Relaxed structures from a DFT study of the etch step (*N)3SiF + HF(g) + H2O(g) → (*N)2SiF2 + *NH + H2O(g) (HF breaking the Si-N back bond, with H2O as the proton's relay) on amorphous Si3N4 with 4.3 F and 4.3 NH per nm²

They can include metastable forms, forms that only their symmetry keeps from distorting, and reference structures, such as a clean host or a free molecule. Many lattices were held, and may come from another functional. Learned potentials proposed many of the starting structures, and made any amorphous part.

A slab (6 F, 21 H, 41 N, 1 O and 31 Si atoms), relaxed in r2SCAN+rVV10 with the first 39 atoms held:
100
Lattice="10.7284 0 0 0.5929 10.8538 0 0 0 25" pbc="T T F"
H 2.188 4.547 6
H 5.754 2.33 6.18
H 10.494 4.261 6.169
H 3.997 7.335 6.398
H 6.981 8.052 6.418
H 3.483 2.948 6.589
H 6.258 10.457 6.727
H 5.228 4.859 6.786
Si 1.007 4.577 6.898
H 1.956 8.568 7.009
H 10.335 1.802 7.179
N 3.734 6.919 7.282
Si 5.192 1.868 7.478
N 3.711 2.662 7.536
N 8.811 6.255 7.483
H 2.967 10.382 7.474
N 5.474 0.144 7.553
H 8.732 0.884 7.606
H 11.187 8.916 7.608
N 0.959 6.191 7.706
Si 7.428 7.49 7.714
N 8.138 0.096 7.828
Si 4.791 5.75 7.882
Si 2.231 7.385 7.867
N 10.335 8.554 8.019
N 1.193 3.546 8.275
Si 10.277 6.88 8.401
N 3.258 10.443 8.433
Si 10.619 2.415 8.501
N 6.178 6.616 8.522
Si 6.697 0.455 8.707
N 6.376 2.136 8.839
Si 2.889 3.427 8.774
Si 9.291 9.658 8.783
Si 8.696 4.95 8.914
N 7.897 8.588 8.904
N 9.094 3.269 8.985
N 3.942 4.813 9.137
N 2.371 7.853 9.543
Si 2.249 0.783 9.649
N 0.529 1.161 9.623
Si 3.49 9.256 9.634
Si 7.466 3.046 9.778
N 9.784 5.977 9.784
N 7.268 4.738 9.858
N 3.049 2.27 10.026
N 4.99 8.612 9.985
Si 6.654 8.903 10.054
Si 6.442 6.192 10.199
N 7.11 10.531 10.343
N 9.666 10.486 10.347
Si 3.903 5.084 10.826
N 3.422 10.541 10.846
Si 10.483 0.343 10.984
N 7.136 7.536 11.03
Si 1.949 7.084 11.083
N 2.255 5.354 11.204
N 5.035 6.25 11.225
N 7.654 2.513 11.391
Si 10.007 5.855 11.45
Si 8.42 10.335 11.539
Si 4.692 7.894 11.582
Si 3.535 2.415 11.691
N 4.494 3.791 11.733
N 11.084 7.171 11.677
N 10.448 4.209 11.822
N 0.986 9.865 11.852
N 3.045 7.962 12.115
N 4.714 1.255 12.193
Si 9.228 2.939 12.178
Si 4.514 10.594 12.214
N 10.22 1.536 12.268
Si 1.388 4.316 12.312
N 8.957 8.901 12.448
N 5.5 9.174 12.441
Si 6.395 1.768 12.456
Si 7.915 7.545 12.522
Si 10.662 8.634 12.513
N 2.062 2.705 12.614
H 4.856 4.099 12.629
N 8.733 6.082 12.564
N 7.33 0.424 12.873
Si 2.213 9.294 12.964
Si 0.752 1.877 13.411
H 8.72 5.476 13.374
H 5.622 9.044 13.443
N 3.372 10.421 13.475
F 8.652 3.348 13.611
F 6.182 2.735 13.725
F 1.483 5.136 13.684
H 7.991 10.85 13.785
F 7.019 7.544 13.851
N 0.936 8.64 13.941
F 0.236 3.022 14.393
H 3.516 10.758 14.418
F 0.859 0.737 14.492
H 1.058 7.804 14.499
H 4.716 1.954 14.956
O 4.108 1.377 15.436
H 3.88 1.864 16.233

A slab (6 F, 21 H, 41 N, 1 O and 31 Si atoms), relaxed in r2SCAN+rVV10 with the first 39 atoms held:
100
Lattice="10.7284 0 0 0.5929 10.8538 0 0 0 25" pbc="T T F"
H 2.188 4.547 6
H 5.754 2.33 6.18
H 10.494 4.261 6.169
H 3.997 7.335 6.398
H 6.981 8.052 6.418
H 3.483 2.948 6.589
H 6.258 10.457 6.727
H 5.228 4.859 6.786
Si 1.007 4.577 6.898
H 1.956 8.568 7.009
H 10.335 1.802 7.179
N 3.734 6.919 7.282
Si 5.192 1.868 7.478
N 3.711 2.662 7.536
N 8.811 6.255 7.483
H 2.967 10.382 7.474
N 5.474 0.144 7.553
H 8.732 0.884 7.606
H 11.187 8.916 7.608
N 0.959 6.191 7.706
Si 7.428 7.49 7.714
N 8.138 0.096 7.828
Si 4.791 5.75 7.882
Si 2.231 7.385 7.867
N 10.335 8.554 8.019
N 1.193 3.546 8.275
Si 10.277 6.88 8.401
N 3.258 10.443 8.433
Si 10.619 2.415 8.501
N 6.178 6.616 8.522
Si 6.697 0.455 8.707
N 6.376 2.136 8.839
Si 2.889 3.427 8.774
Si 9.291 9.658 8.783
Si 8.696 4.95 8.914
N 7.897 8.588 8.904
N 9.094 3.269 8.985
N 3.942 4.813 9.137
N 2.371 7.853 9.543
Si 2.267 0.799 9.617
N 0.543 1.139 9.562
Si 3.482 9.261 9.638
Si 7.495 3.033 9.817
N 9.794 5.961 9.791
N 7.269 4.739 9.883
N 3.087 2.267 10.001
N 4.979 8.639 10.023
Si 6.638 8.918 10.035
Si 6.419 6.199 10.211
N 7.104 10.532 10.343
N 9.642 10.516 10.314
Si 3.924 5.099 10.826
N 3.418 10.566 10.817
Si 10.522 0.257 10.889
Si 1.956 7.073 11.109
N 7.052 7.58 11.069
N 5.008 6.292 11.238
N 2.295 5.342 11.277
N 7.789 2.45 11.421
Si 10.018 5.756 11.459
Si 8.424 10.333 11.52
Si 3.663 2.457 11.627
N 4.642 3.806 11.639
Si 4.698 7.944 11.638
N 0.96 9.685 11.619
N 11.097 7.06 11.744
N 10.497 4.112 11.824
N 3.031 7.998 12.141
N 4.751 1.272 12.219
Si 9.418 2.75 12.232
N 10.477 1.363 12.252
Si 1.428 4.245 12.337
Si 4.395 10.704 12.256
Si 10.632 8.572 12.442
N 8.951 8.857 12.369
Si 6.471 1.745 12.499
H 5 4.09 12.545
N 8.707 6.022 12.532
Si 7.917 7.509 12.506
N 2.208 2.708 12.559
N 5.273 9.272 12.609
N 7.392 0.389 12.895
Si 2.131 9.355 12.85
Si 1.261 1.405 13.185
H 8.629 5.403 13.329
N 2.933 10.843 13.323
H 5.646 9.209 13.553
F 6.306 2.797 13.683
F 8.985 3.054 13.735
F 1.406 4.929 13.782
F 7.02 7.55 13.825
H 7.854 10.726 13.757
N 0.864 8.793 13.878
H 0.962 8.108 14.614
F 0.834 1.757 14.673
H 2.843 0.056 15.124
F 6.192 10.438 15.1
H 5.337 10.66 15.536
O 3.347 0.03 15.973
H 3.153 0.859 16.422

A slab (6 F, 21 H, 41 N, 1 O and 31 Si atoms), relaxed in r2SCAN+rVV10 with the first 39 atoms held:
100
Lattice="10.7284 0 0 0.5929 10.8538 0 0 0 25" pbc="T T F"
H 2.188 4.547 6
H 5.754 2.33 6.18
H 10.494 4.261 6.169
H 3.997 7.335 6.398
H 6.981 8.052 6.418
H 3.483 2.948 6.589
H 6.258 10.457 6.727
H 5.228 4.859 6.786
Si 1.007 4.577 6.898
H 1.956 8.568 7.009
H 10.335 1.802 7.179
N 3.734 6.919 7.282
Si 5.192 1.868 7.478
N 3.711 2.662 7.536
N 8.811 6.255 7.483
H 2.967 10.382 7.474
N 5.474 0.144 7.553
H 8.732 0.884 7.606
H 11.187 8.916 7.608
N 0.959 6.191 7.706
Si 7.428 7.49 7.714
N 8.138 0.096 7.828
Si 4.791 5.75 7.882
Si 2.231 7.385 7.867
N 10.335 8.554 8.019
N 1.193 3.546 8.275
Si 10.277 6.88 8.401
N 3.258 10.443 8.433
Si 10.619 2.415 8.501
N 6.178 6.616 8.522
Si 6.697 0.455 8.707
N 6.376 2.136 8.839
Si 2.889 3.427 8.774
Si 9.291 9.658 8.783
Si 8.696 4.95 8.914
N 7.897 8.588 8.904
N 9.094 3.269 8.985
N 3.942 4.813 9.137
N 2.371 7.853 9.543
Si 2.266 0.799 9.617
N 0.543 1.139 9.561
Si 3.482 9.26 9.636
Si 7.495 3.033 9.816
N 9.794 5.961 9.791
N 7.269 4.739 9.883
N 3.085 2.268 10.002
N 4.979 8.639 10.023
Si 6.638 8.918 10.035
Si 6.419 6.199 10.211
N 7.104 10.532 10.342
N 9.642 10.513 10.315
Si 3.924 5.098 10.827
N 3.416 10.564 10.815
Si 10.522 0.257 10.89
Si 1.957 7.073 11.109
N 7.051 7.581 11.07
N 5.008 6.292 11.238
N 2.296 5.343 11.278
N 7.79 2.449 11.419
Si 10.019 5.757 11.459
Si 8.424 10.333 11.522
Si 3.66 2.457 11.631
N 4.641 3.806 11.641
Si 4.7 7.944 11.639
N 0.961 9.688 11.626
N 11.098 7.061 11.744
N 10.497 4.113 11.824
N 3.032 7.999 12.142
N 4.749 1.271 12.221
N 10.476 1.364 12.25
Si 9.418 2.751 12.231
Si 4.393 10.703 12.25
Si 1.428 4.247 12.339
Si 10.633 8.573 12.443
N 8.951 8.856 12.372
Si 6.471 1.747 12.495
H 4.994 4.09 12.55
N 8.709 6.023 12.532
Si 7.917 7.508 12.507
N 2.205 2.71 12.561
N 5.273 9.274 12.61
N 7.386 0.388 12.896
Si 2.133 9.355 12.854
Si 1.259 1.406 13.189
H 8.626 5.4 13.326
N 2.935 10.845 13.324
H 5.659 9.208 13.549
F 6.307 2.796 13.681
F 8.982 3.056 13.733
F 1.403 4.935 13.782
F 7.017 7.542 13.823
H 7.837 10.722 13.756
N 0.867 8.785 13.881
H 0.969 8.079 14.598
F 0.817 1.751 14.672
H 3.054 0.301 15.036
F 6.352 10.18 15.16
H 5.561 10.663 15.484
O 3.695 0.529 15.749
H 3.239 0.419 16.589

A slab (6 F, 21 H, 41 N, 1 O and 31 Si atoms), relaxed in r2SCAN+rVV10 with the first 39 atoms held:
100
Lattice="10.7284 0 0 0.5929 10.8538 0 0 0 25" pbc="T T F"
H 2.188 4.547 6
H 5.754 2.33 6.18
H 10.494 4.261 6.169
H 3.997 7.335 6.398
H 6.981 8.052 6.418
H 3.483 2.948 6.589
H 6.258 10.457 6.727
H 5.228 4.859 6.786
Si 1.007 4.577 6.898
H 1.956 8.568 7.009
H 10.335 1.802 7.179
N 3.734 6.919 7.282
Si 5.192 1.868 7.478
N 3.711 2.662 7.536
N 8.811 6.255 7.483
H 2.967 10.382 7.474
N 5.474 0.144 7.553
H 8.732 0.884 7.606
H 11.187 8.916 7.608
N 0.959 6.191 7.706
Si 7.428 7.49 7.714
N 8.138 0.096 7.828
Si 4.791 5.75 7.882
Si 2.231 7.385 7.867
N 10.335 8.554 8.019
N 1.193 3.546 8.275
Si 10.277 6.88 8.401
N 3.258 10.443 8.433
Si 10.619 2.415 8.501
N 6.178 6.616 8.522
Si 6.697 0.455 8.707
N 6.376 2.136 8.839
Si 2.889 3.427 8.774
Si 9.291 9.658 8.783
Si 8.696 4.95 8.914
N 7.897 8.588 8.904
N 9.094 3.269 8.985
N 3.942 4.813 9.137
N 2.371 7.853 9.543
Si 2.265 0.801 9.615
N 0.541 1.136 9.564
Si 3.478 9.264 9.642
Si 7.494 3.034 9.813
N 9.793 5.961 9.791
N 7.268 4.74 9.882
N 3.086 2.269 10.001
N 4.98 8.652 10.037
Si 6.642 8.916 10.039
Si 6.42 6.2 10.212
N 7.111 10.531 10.347
N 9.656 10.495 10.319
Si 3.921 5.101 10.826
N 3.413 10.572 10.813
Si 10.535 0.241 10.901
Si 1.949 7.078 11.109
N 7.062 7.578 11.067
N 5.007 6.297 11.235
N 2.291 5.344 11.274
N 7.784 2.449 11.416
Si 10.012 5.761 11.46
Si 8.432 10.323 11.52
Si 3.658 2.459 11.628
N 4.639 3.808 11.643
Si 4.679 7.946 11.64
N 11.09 7.064 11.743
N 0.974 9.689 11.673
N 10.491 4.115 11.824
N 3.021 7.992 12.138
N 4.746 1.267 12.214
N 10.473 1.366 12.249
Si 9.416 2.752 12.226
Si 1.424 4.25 12.336
Si 4.377 10.702 12.254
N 8.949 8.859 12.387
Si 6.466 1.746 12.484
N 8.702 6.024 12.536
Si 7.912 7.512 12.513
Si 10.634 8.571 12.459
N 2.203 2.713 12.559
H 4.983 4.096 12.554
N 5.268 9.269 12.629
N 7.388 0.39 12.89
Si 2.145 9.321 12.929
Si 1.259 1.404 13.176
N 2.339 0 13.327
H 8.632 5.406 13.336
H 5.342 9.078 13.626
F 6.304 2.779 13.686
F 8.977 3.049 13.73
F 1.397 4.933 13.78
F 7.024 7.553 13.84
H 7.945 10.737 13.764
N 0.841 8.763 13.913
H 0.967 8.045 14.615
F 0.822 1.741 14.67
F 3.502 8.48 14.951
H 2.638 0.153 15.224
H 3.466 9.256 15.562
O 3.439 10.631 16.109
H 2.094 0.006 16.666

A slab (6 F, 21 H, 41 N, 1 O and 31 Si atoms), relaxed in r2SCAN+rVV10 with the first 39 atoms held:
100
Lattice="10.7284 0 0 0.5929 10.8538 0 0 0 25" pbc="T T F"
H 2.188 4.547 6
H 5.754 2.33 6.18
H 10.494 4.261 6.169
H 3.997 7.335 6.398
H 6.981 8.052 6.418
H 3.483 2.948 6.589
H 6.258 10.457 6.727
H 5.228 4.859 6.786
Si 1.007 4.577 6.898
H 1.956 8.568 7.009
H 10.335 1.802 7.179
N 3.734 6.919 7.282
Si 5.192 1.868 7.478
N 3.711 2.662 7.536
N 8.811 6.255 7.483
H 2.967 10.382 7.474
N 5.474 0.144 7.553
H 8.732 0.884 7.606
H 11.187 8.916 7.608
N 0.959 6.191 7.706
Si 7.428 7.49 7.714
N 8.138 0.096 7.828
Si 4.791 5.75 7.882
Si 2.231 7.385 7.867
N 10.335 8.554 8.019
N 1.193 3.546 8.275
Si 10.277 6.88 8.401
N 3.258 10.443 8.433
Si 10.619 2.415 8.501
N 6.178 6.616 8.522
Si 6.697 0.455 8.707
N 6.376 2.136 8.839
Si 2.889 3.427 8.774
Si 9.291 9.658 8.783
Si 8.696 4.95 8.914
N 7.897 8.588 8.904
N 9.094 3.269 8.985
N 3.942 4.813 9.137
N 2.371 7.853 9.543
Si 2.267 0.799 9.617
N 0.544 1.139 9.561
Si 3.482 9.261 9.638
Si 7.495 3.032 9.817
N 9.794 5.961 9.791
N 7.269 4.739 9.883
N 3.087 2.268 10
N 4.979 8.639 10.023
Si 6.638 8.918 10.036
Si 6.419 6.199 10.211
N 7.104 10.532 10.343
N 9.642 10.516 10.313
Si 3.923 5.099 10.826
N 3.419 10.566 10.817
Si 10.522 0.256 10.888
Si 1.955 7.073 11.109
N 7.052 7.58 11.069
N 5.008 6.292 11.238
N 2.295 5.342 11.277
N 7.789 2.45 11.421
Si 10.018 5.756 11.459
Si 8.424 10.333 11.52
Si 3.663 2.457 11.627
N 4.642 3.807 11.639
Si 4.698 7.944 11.638
N 0.961 9.684 11.618
N 11.097 7.06 11.745
N 10.496 4.111 11.824
N 3.031 7.998 12.141
N 4.751 1.273 12.218
Si 9.418 2.75 12.232
N 10.477 1.362 12.251
Si 1.428 4.245 12.337
Si 4.396 10.705 12.256
Si 10.632 8.573 12.442
N 8.951 8.857 12.369
Si 6.471 1.744 12.5
H 4.999 4.09 12.546
N 8.707 6.022 12.532
Si 7.917 7.509 12.506
N 2.207 2.708 12.559
N 5.274 9.272 12.608
Si 2.131 9.355 12.849
N 7.392 0.389 12.895
Si 1.261 1.404 13.185
H 8.631 5.404 13.331
N 2.933 10.842 13.323
H 5.641 9.208 13.554
F 6.307 2.797 13.684
F 8.985 3.052 13.735
F 1.405 4.928 13.782
F 7.021 7.552 13.826
H 7.857 10.725 13.757
N 0.863 8.795 13.877
H 0.961 8.113 14.617
F 0.834 1.756 14.673
H 2.819 0.042 15.126
F 6.161 10.472 15.09
H 5.306 10.67 15.538
O 3.314 0.002 15.98
H 3.098 0.812 16.453

A slab (6 F, 19 H, 41 N and 31 Si atoms), relaxed in r2SCAN+rVV10 with the first 39 atoms held:
97
Lattice="10.7284 0 0 0.5929 10.8538 0 0 0 25" pbc="T T F"
H 2.188 4.547 6
H 5.754 2.33 6.18
H 10.494 4.261 6.169
H 3.997 7.335 6.398
H 6.981 8.052 6.418
H 3.483 2.948 6.589
H 6.258 10.457 6.727
H 5.228 4.859 6.786
Si 1.007 4.577 6.898
H 1.956 8.568 7.009
H 10.335 1.802 7.179
N 3.734 6.919 7.282
Si 5.192 1.868 7.478
N 3.711 2.662 7.536
N 8.811 6.255 7.483
H 2.967 10.382 7.474
N 5.474 0.144 7.553
H 8.732 0.884 7.606
H 11.187 8.916 7.608
N 0.959 6.191 7.706
Si 7.428 7.49 7.714
N 8.138 0.096 7.828
Si 4.791 5.75 7.882
Si 2.231 7.385 7.867
N 10.335 8.554 8.019
N 1.193 3.546 8.275
Si 10.277 6.88 8.401
N 3.258 10.443 8.433
Si 10.619 2.415 8.501
N 6.178 6.616 8.522
Si 6.697 0.455 8.707
N 6.376 2.136 8.839
Si 2.889 3.427 8.774
Si 9.291 9.658 8.783
Si 8.696 4.95 8.914
N 7.897 8.588 8.904
N 9.094 3.269 8.985
N 3.942 4.813 9.137
N 2.371 7.853 9.543
N 0.528 1.16 9.623
Si 3.489 9.255 9.634
Si 2.249 0.784 9.651
Si 7.467 3.045 9.779
N 9.784 5.977 9.783
N 7.268 4.738 9.857
N 3.049 2.269 10.026
N 4.989 8.614 9.984
Si 6.654 8.902 10.054
Si 6.443 6.19 10.198
N 7.108 10.531 10.343
N 9.663 10.486 10.347
Si 3.904 5.081 10.827
N 3.42 10.54 10.851
Si 10.48 0.343 10.981
N 7.134 7.536 11.032
Si 1.949 7.078 11.079
N 2.255 5.35 11.2
N 5.036 6.248 11.223
N 7.658 2.511 11.387
Si 10.008 5.852 11.45
Si 8.416 10.337 11.539
Si 4.695 7.89 11.578
Si 3.536 2.414 11.693
N 4.494 3.79 11.734
N 11.085 7.17 11.674
N 10.449 4.206 11.817
N 0.986 9.863 11.844
N 3.047 7.956 12.109
N 4.714 1.255 12.198
Si 9.226 2.939 12.174
Si 4.521 10.595 12.212
N 10.216 1.533 12.268
Si 1.388 4.314 12.312
N 8.959 8.901 12.445
N 5.498 9.171 12.44
Si 6.395 1.78 12.469
Si 7.918 7.544 12.521
Si 10.661 8.632 12.509
N 2.061 2.702 12.615
H 4.861 4.087 12.631
N 8.736 6.083 12.565
N 7.318 0.42 12.872
Si 2.212 9.286 12.946
Si 0.746 1.88 13.408
H 8.713 5.471 13.37
H 5.641 9.035 13.437
N 3.367 10.422 13.471
F 8.659 3.349 13.607
F 6.2 2.765 13.706
F 1.48 5.138 13.681
H 7.458 0.036 13.794
F 7.021 7.548 13.85
N 0.941 8.64 13.934
F 0.232 3.025 14.388
H 3.503 10.631 14.448
F 0.867 0.744 14.494
H 1.062 7.804 14.493
